Relaxed structures: Fm-3m Ca(111) on Fd-3m LaMg2(111)

7 cells of Ca(111) on 3 of LaMg2(111), with [12-3] along [1-21]; the film is strained by +3.2% and +3.2% in the plane and −0.9% along its normal. The learned potential PET-MAD placed the film on the substrate, for up to three pairs of terminations. DFT then relaxed up to 6 Å on each side of the interface, with the rest of the substrate held and the rest of the film rigid, and the same atoms of each slab alone.

The interface (Ca28La18Mg36), relaxed in r2SCAN+rVV10:
82
Lattice="0 10.7273 0 -9.2902 -5.3637 0 0 0 38.4" pbc="T T F"
La -6.202 -0.009 6.667
La -3.106 5.355 6.667
La -0.009 10.718 6.667
Mg -6.2 3.571 6.992
Mg -0.007 3.571 6.992
Mg -3.103 8.934 6.992
La -6.191 -3.574 7.762
La -9.288 1.789 7.762
La -3.094 1.789 7.762
Mg -9.289 -3.576 9.604
Mg -7.743 -0.895 9.605
Mg -4.647 -0.898 9.609
Mg -1.55 -0.895 9.605
Mg -6.192 1.787 9.604
Mg -7.744 4.466 9.609
Mg -4.646 4.468 9.605
Mg -1.55 4.466 9.609
Mg -3.095 7.151 9.604
La -6.193 -3.576 11.489
La -3.097 1.788 11.489
La 0 7.152 11.489
Mg -6.193 0 12.121
Mg 0 0 12.121
Mg -3.097 5.364 12.121
La -3.097 -1.788 12.753
La -6.193 3.576 12.753
La 0 3.576 12.753
Mg -7.742 -4.47 14.649
Mg -6.193 -1.788 14.649
Mg -7.742 0.894 14.649
Mg -4.645 0.894 14.649
Mg -1.548 0.894 14.649
Mg -3.097 3.576 14.649
Mg -4.645 6.258 14.649
Mg -1.548 6.258 14.649
Mg 0 8.939 14.649
La -3.084 8.93 16.346
La -6.178 3.568 16.494
La -9.271 -1.802 16.556
Mg -9.287 1.781 17.138
Mg -3.09 1.797 17.134
Mg -6.187 7.149 17.142
La -9.284 -5.263 17.856
La -6.287 -0.048 17.855
La -3.026 5.323 17.87
Mg -3.215 -0.067 19.451
Mg -4.522 7.992 19.483
Mg -1.54 8.195 19.46
Mg -4.711 2.564 19.586
Mg -7.811 2.786 19.599
Mg -6.074 5.378 19.607
Mg -7.67 -2.649 19.765
Mg -1.579 2.601 19.766
Mg -0.074 5.415 19.767
Ca -6.567 0.815 21.956
Ca -3.691 4.585 21.988
Ca -8.405 5.226 21.962
Ca -5.409 -2.77 22.54
Ca -2.798 0.618 22.527
Ca -1.181 7.401 22.523
Ca -0.027 3.554 22.621
Ca -6.229 3.541 25.154
Ca -7.58 -3.428 25.584
Ca -4.947 -0.325 25.558
Ca -8.801 0.49 25.582
Ca -2.289 2.829 25.583
Ca -3.507 6.577 25.559
Ca -0.92 9.733 25.556
Ca -7.104 -1.064 28.68
Ca -0.468 1.235 28.68
Ca -4.449 2.002 28.68
Ca -8.431 2.768 28.68
Ca -1.795 5.066 28.68
Ca -5.777 5.833 28.68
Ca -3.122 8.898 28.68
Ca -5.337 -2.588 31.782
Ca -2.683 0.477 31.782
Ca -6.664 1.243 31.782
Ca -0.028 3.542 31.782
Ca -4.01 4.308 31.782
Ca -7.991 5.075 31.782
Ca -1.355 7.373 31.782

The strained slab of Fm-3m Ca(111) alone (Ca28), relaxed in r2SCAN+rVV10:
28
Lattice="0 10.7273 0 -9.2902 -5.3637 0 0 0 22.4" pbc="T T F"
Ca -5.345 -2.591 6.529
Ca -2.691 0.471 6.526
Ca -6.677 1.24 6.53
Ca -0.037 3.537 6.528
Ca -4.021 4.304 6.526
Ca -8.002 5.068 6.526
Ca -1.363 7.367 6.528
Ca -7.559 -3.353 9.611
Ca -4.902 -0.287 9.611
Ca -8.885 0.48 9.611
Ca -2.248 2.779 9.612
Ca -6.231 3.544 9.612
Ca -3.577 6.608 9.611
Ca -0.923 9.675 9.61
Ca -7.113 -1.055 12.772
Ca -0.477 1.243 12.772
Ca -4.459 2.01 12.772
Ca -8.44 2.776 12.772
Ca -1.804 5.075 12.772
Ca -5.786 5.841 12.772
Ca -3.132 8.906 12.772
Ca -5.346 -2.58 15.874
Ca -2.692 0.485 15.874
Ca -6.674 1.252 15.874
Ca -0.038 3.55 15.874
Ca -4.019 4.316 15.874
Ca -8.001 5.083 15.874
Ca -1.365 7.381 15.874

The interface (Ca28La18Mg36), relaxed in r2SCAN+rVV10:
82
Lattice="0 10.7273 0 -9.2902 -5.3637 0 0 0 38.4" pbc="T T F"
Mg -7.761 -2.685 6.7
Mg -4.653 -2.683 6.702
Mg -3.108 -0.012 6.704
Mg -7.749 2.681 6.702
Mg -4.665 2.679 6.7
Mg -1.556 2.681 6.702
Mg -6.205 5.352 6.704
Mg -0.012 5.352 6.704
Mg -1.568 8.043 6.7
La -6.208 -0.005 8.492
La -0.014 -0.005 8.492
La -3.111 5.359 8.492
Mg -6.199 3.571 9.148
Mg -0.005 3.571 9.148
Mg -3.102 8.935 9.148
La -6.199 -3.573 9.7
La -3.103 1.791 9.7
La -0.006 7.154 9.7
Mg -7.742 -0.894 11.623
Mg -4.645 -0.894 11.623
Mg -1.548 -0.894 11.623
Mg -6.193 1.788 11.623
Mg 0 1.788 11.623
Mg -7.742 4.47 11.623
Mg -4.645 4.47 11.623
Mg -1.548 4.47 11.623
Mg -3.097 7.152 11.623
La -6.193 -3.576 13.52
La -3.097 1.788 13.52
La 0 7.152 13.52
Mg -6.193 0 14.152
Mg 0 0 14.152
Mg -3.097 5.364 14.152
La -3.136 -1.765 14.79
La -6.237 3.601 14.791
La -0.042 3.605 14.766
Mg -7.715 -4.449 16.661
Mg -6.185 -1.769 16.692
Mg -7.781 0.934 16.659
Mg -4.628 0.906 16.68
Mg -1.55 0.884 16.685
Mg -3.121 3.542 16.654
Mg -4.679 6.279 16.692
Mg -1.581 6.277 16.694
Mg -0.02 8.923 16.693
La -9.269 -1.766 18.539
La -6.191 3.548 18.733
La -3.091 8.92 18.882
Mg -6.186 -3.42 19.347
Mg -2.957 1.693 19.316
Mg -0.152 7.098 19.343
La -6.247 0.21 19.569
La -3.278 5.199 19.57
La -9.137 5.361 19.569
Ca -9.284 -1.882 22.168
Ca -7.986 2.169 22.309
Ca -4.098 2.613 22.295
Ca -6.46 5.727 22.294
Ca -5.261 -1.418 22.473
Ca -1.598 -0.247 22.515
Ca -2.392 6.732 22.516
Ca -8.793 -4.155 25.428
Ca -7.559 -0.316 25.43
Ca -2.21 4.194 25.447
Ca -3.598 0.403 25.586
Ca -6.179 3.488 25.554
Ca -4.817 7.271 25.58
Ca -0.864 8.14 25.598
Ca -7.09 -2.642 28.659
Ca -5.763 1.189 28.659
Ca -1.782 1.955 28.659
Ca -8.418 4.254 28.659
Ca -4.436 5.02 28.659
Ca -0.455 5.787 28.659
Ca -3.109 8.852 28.659
Ca -5.326 -1.103 31.761
Ca -1.345 -0.337 31.761
Ca -7.981 1.962 31.761
Ca -3.999 2.728 31.761
Ca -0.018 3.494 31.761
Ca -6.654 5.793 31.761
Ca -2.672 6.559 31.761
